Relaxed structures: I-4 ZnGa2Te4(100) on F-43m GaSb(100)

1 cell of ZnGa2Te4(100) on 4 of GaSb(100), with [010] along [001]; the film is strained by +3.4% and +2.2% in the plane and −2.5% along its normal. The learned potential PET-MAD placed the film on the substrate, for up to three pairs of terminations. DFT then relaxed up to 6 Å on each side of the interface, with the rest of the substrate held and the rest of the film rigid, and the same atoms of each slab alone.

The interface (48 Ga, 32 Sb, 32 Te and 8 Zn atoms), relaxed in r2SCAN+rVV10:
120
Lattice="4.3202 4.3202 0 -8.6404 8.6404 0 0 0 64" pbc="T T F"
Sb 2.071 4.321 7.749
Sb -2.249 8.641 7.749
Ga 2.164 2.728 9.734
Ga 2.168 5.904 9.737
Ga -2.156 7.048 9.734
Ga -2.153 10.225 9.737
Sb 0.003 2.159 11.158
Sb -4.317 6.479 11.158
Sb 0.004 6.491 11.154
Sb -4.316 10.811 11.154
Ga -4.298 4.324 12.709
Ga -0.023 4.326 12.698
Ga -8.618 8.645 12.709
Ga -4.343 8.646 12.698
Sb -2.16 4.32 14.238
Sb 2.16 4.32 14.238
Sb -6.48 8.64 14.238
Sb -2.16 8.64 14.238
Ga -2.16 2.16 15.765
Ga 2.16 2.16 15.765
Ga -6.48 6.48 15.765
Ga -2.16 6.48 15.765
Sb 0 2.16 17.293
Sb -4.32 6.48 17.293
Sb 0 6.48 17.293
Sb -4.32 10.8 17.293
Ga 0 0 18.82
Ga -4.32 4.32 18.82
Ga 0 4.32 18.82
Ga -4.32 8.64 18.82
Sb -2.16 4.32 20.348
Sb 2.16 4.32 20.348
Sb -6.48 8.64 20.348
Sb -2.16 8.64 20.348
Ga -2.16 2.16 21.875
Ga 2.16 2.16 21.875
Ga -6.48 6.48 21.875
Ga -2.16 6.48 21.875
Sb 0 2.16 23.403
Sb -4.32 6.48 23.403
Sb 0 6.48 23.403
Sb -4.32 10.8 23.403
Ga 0 0 24.93
Ga -4.32 4.32 24.93
Ga 0 4.32 24.93
Ga -4.32 8.64 24.93
Sb -2.16 4.32 26.457
Sb 2.16 4.32 26.457
Sb -6.48 8.64 26.457
Sb -2.16 8.64 26.457
Ga -2.13 2.171 27.943
Ga 2.164 2.19 27.902
Ga -2.159 10.741 28.007
Ga -2.124 6.484 28.105
Sb 0.05 2.186 29.427
Sb -4.401 10.683 29.448
Sb 0.161 6.476 29.582
Sb -4.443 6.471 29.738
Ga -8.103 8.58 30.704
Ga -5.606 8.668 30.755
Ga 0.204 4.256 31.066
Ga -3.703 4.049 31.402
Sb -1.772 9.388 31.891
Te 2.839 4.416 32.549
Sb -1.614 4.689 32.863
Te -4.726 8.814 33.191
Zn -1.341 2.406 34.082
Ga -5.672 6.457 34.15
Ga -5.541 11.067 34.312
Te 0.72 6.502 35.535
Te -3.414 6.452 35.596
Te 0.852 2.136 35.664
Te -3.376 11.132 35.863
Ga -3.479 4.313 37.115
Ga 0.812 4.371 37.094
Zn -3.475 8.703 37.091
Te 3.091 4.363 38.458
Te -5.764 8.683 38.466
Te -1.326 4.48 38.643
Te -1.313 8.586 38.662
Zn -1.316 2.202 40.017
Ga -5.656 6.537 40.013
Ga -5.648 10.847 40.01
Te -3.39 6.523 41.371
Te 0.716 6.523 41.379
Te 0.847 2.106 41.575
Te -3.486 10.961 41.556
Ga -3.488 4.367 42.922
Ga 0.824 4.377 42.926
Zn -3.476 8.682 42.93
Te 3.091 4.363 44.284
Te -5.764 8.683 44.292
Te -1.326 4.48 44.469
Te -1.313 8.586 44.488
Zn -1.316 2.202 45.843
Ga -5.656 6.537 45.839
Ga -5.648 10.847 45.836
Te -3.39 6.523 47.197
Te 0.716 6.523 47.205
Te 0.847 2.106 47.401
Te -3.486 10.961 47.382
Ga -3.488 4.367 48.748
Ga 0.824 4.377 48.752
Zn -3.476 8.682 48.756
Te 3.091 4.363 50.11
Te -5.764 8.683 50.118
Te -1.326 4.48 50.295
Te -1.313 8.586 50.314
Zn -1.273 2.176 51.659
Ga -5.663 6.553 51.669
Ga -5.623 10.847 51.665
Te -3.395 6.409 52.986
Te 0.756 6.635 52.974
Te 0.879 2.109 53.28
Te -3.486 10.939 53.253
Ga 0.213 4.452 54.204
Zn -2.836 8.591 54.268
Ga -3.566 4.386 54.767
Te -1.363 4.314 56.164
Te -1.301 8.728 56.261

The strained slab of I-4 ZnGa2Te4(100) alone (16 Ga, 32 Te and 8 Zn atoms), relaxed in r2SCAN+rVV10:
56
Lattice="4.3202 4.3202 0 -8.6404 8.6404 0 0 0 38.4" pbc="T T F"
Te 2.925 4.316 7.328
Te -5.57 8.691 7.438
Ga -5.665 10.901 8.808
Zn -1.206 1.534 9.31
Ga -5.749 7.121 9.389
Te -3.397 6.442 10.3
Te 0.75 6.506 10.324
Te 0.963 2.099 10.604
Te -3.597 10.884 10.605
Ga -3.48 4.314 11.914
Ga 0.811 4.364 11.908
Zn -3.445 8.598 11.926
Te 3.095 4.34 13.272
Te -5.759 8.659 13.28
Te -1.321 4.457 13.457
Te -1.308 8.563 13.476
Zn -1.311 2.178 14.831
Ga -5.651 6.514 14.827
Ga -5.643 10.823 14.823
Te -3.385 6.5 16.185
Te 0.721 6.499 16.193
Te 0.852 2.083 16.389
Te -3.481 10.937 16.37
Ga -3.483 4.343 17.736
Ga 0.829 4.354 17.74
Zn -3.471 8.659 17.744
Te 3.095 4.34 19.098
Te -5.759 8.659 19.106
Te -1.321 4.457 19.283
Te -1.308 8.563 19.302
Ga -5.643 10.823 20.649
Zn -1.311 2.178 20.657
Ga -5.651 6.514 20.653
Te -3.385 6.5 22.011
Te 0.721 6.499 22.019
Te 0.852 2.083 22.215
Te -3.481 10.937 22.196
Ga -3.483 4.343 23.562
Ga 0.829 4.354 23.566
Zn -3.471 8.659 23.57
Te 3.095 4.34 24.924
Te -5.759 8.659 24.932
Te -1.321 4.457 25.109
Te -1.308 8.563 25.128
Zn -1.268 2.153 26.473
Ga -5.659 6.529 26.483
Ga -5.618 10.823 26.479
Te -3.39 6.386 27.799
Te 0.761 6.611 27.788
Te 0.884 2.085 28.094
Te -3.481 10.916 28.067
Ga 0.218 4.429 29.018
Zn -2.831 8.567 29.081
Ga -3.561 4.363 29.581
Te -1.358 4.291 30.978
Te -1.296 8.704 31.075

The interface (48 Ga, 32 Sb, 32 Te and 8 Zn atoms), relaxed in r2SCAN+rVV10:
120
Lattice="4.3202 4.3202 0 -8.6404 8.6404 0 0 0 60.48" pbc="T T F"
Ga -4.312 4.32 6.527
Ga -8.632 8.64 6.527
Sb -1.821 4.32 6.642
Sb 1.836 4.323 6.646
Sb -6.141 8.64 6.642
Sb -2.484 8.643 6.646
Ga 2.159 2.159 8.249
Ga -2.162 6.48 8.249
Ga -2.161 2.16 8.252
Ga -6.481 6.48 8.252
Sb 0 2.151 9.823
Sb -4.32 6.472 9.823
Sb -0.001 6.491 9.823
Sb -4.321 10.811 9.823
Ga 0 0 11.342
Ga -4.32 4.32 11.342
Ga 0 4.32 11.342
Ga -4.32 8.64 11.342
Sb -2.16 4.32 12.869
Sb 2.16 4.32 12.869
Sb -6.48 8.64 12.869
Sb -2.16 8.64 12.869
Ga -2.16 2.16 14.397
Ga 2.16 2.16 14.397
Ga -6.48 6.48 14.397
Ga -2.16 6.48 14.397
Sb 0 2.16 15.924
Sb -4.32 6.48 15.924
Sb 0 6.48 15.924
Sb -4.32 10.8 15.924
Ga 0 0 17.452
Ga -4.32 4.32 17.452
Ga 0 4.32 17.452
Ga -4.32 8.64 17.452
Sb -2.16 4.32 18.979
Sb 2.16 4.32 18.979
Sb -6.48 8.64 18.979
Sb -2.16 8.64 18.979
Ga -2.16 2.16 20.507
Ga 2.16 2.16 20.507
Ga -6.48 6.48 20.507
Ga -2.16 6.48 20.507
Sb 0 2.16 22.034
Sb -4.32 6.48 22.034
Sb 0 6.48 22.034
Sb -4.32 10.8 22.034
Ga 0 0 23.561
Ga -4.32 4.32 23.561
Ga 0 4.32 23.561
Ga -4.32 8.64 23.561
Sb -2.124 4.303 25.039
Sb -2.18 8.664 25.017
Sb 2.158 4.317 25.121
Sb -6.495 8.671 25.145
Ga -2.129 6.498 26.51
Ga -2.032 2.191 26.639
Ga -2.198 10.753 26.63
Ga 2.074 2.211 26.77
Sb -4.236 5.955 27.977
Sb 0.043 6.881 28.03
Sb -4.332 10.77 28.218
Sb -0.088 2.248 28.448
Ga -4.218 8.332 29.194
Ga -0.756 4.69 29.397
Te -1.931 8.251 30.542
Te -6.466 8.21 30.609
Ga -1.767 5.712 31.551
Ga -1.738 10.375 32.03
Zn -6.001 9.916 32.458
Te 0.456 5.992 33.14
Te 0.222 1.811 33.246
Te -3.785 6.011 33.334
Te -3.819 10.313 33.689
Ga 0.34 3.959 34.803
Zn 0.35 8.12 34.761
Ga -8.322 8.328 34.849
Te -6.036 8.226 36.164
Te -1.93 8.225 36.172
Te 2.508 4.022 36.349
Te -1.799 3.808 36.367
Ga -1.822 6.079 37.719
Zn -6.122 10.385 37.722
Ga -1.814 10.389 37.715
Te 0.23 1.745 39.085
Te 0.445 6.066 39.077
Te -3.972 6.183 39.262
Te -3.959 10.289 39.28
Ga 0.346 3.909 40.628
Zn 0.359 8.225 40.636
Ga -3.982 12.56 40.632
Te -6.036 8.226 41.99
Te -1.93 8.225 41.998
Te -1.799 3.808 42.193
Te 2.508 4.022 42.175
Ga -1.822 6.079 43.545
Zn -6.122 10.385 43.549
Ga -1.814 10.389 43.541
Te 0.23 1.745 44.911
Te 0.445 6.066 44.903
Te -3.972 6.183 45.088
Te -3.959 10.289 45.106
Ga 0.346 3.909 46.454
Zn 0.359 8.225 46.462
Ga -3.982 12.56 46.458
Te -6.036 8.226 47.816
Te -1.93 8.225 47.824
Te -1.799 3.808 48.019
Te 2.508 4.022 48.001
Ga -1.829 6.095 49.375
Zn -6.079 10.359 49.364
Ga -1.788 10.389 49.37
Te 0.27 1.857 50.679
Te 0.439 5.952 50.691
Te -3.972 6.161 50.959
Te -3.927 10.291 50.986
Ga -4.593 12.635 51.91
Zn -3.322 3.812 51.973
Ga 0.269 3.928 52.473
Te 2.471 3.857 53.87
Te -1.787 3.95 53.967
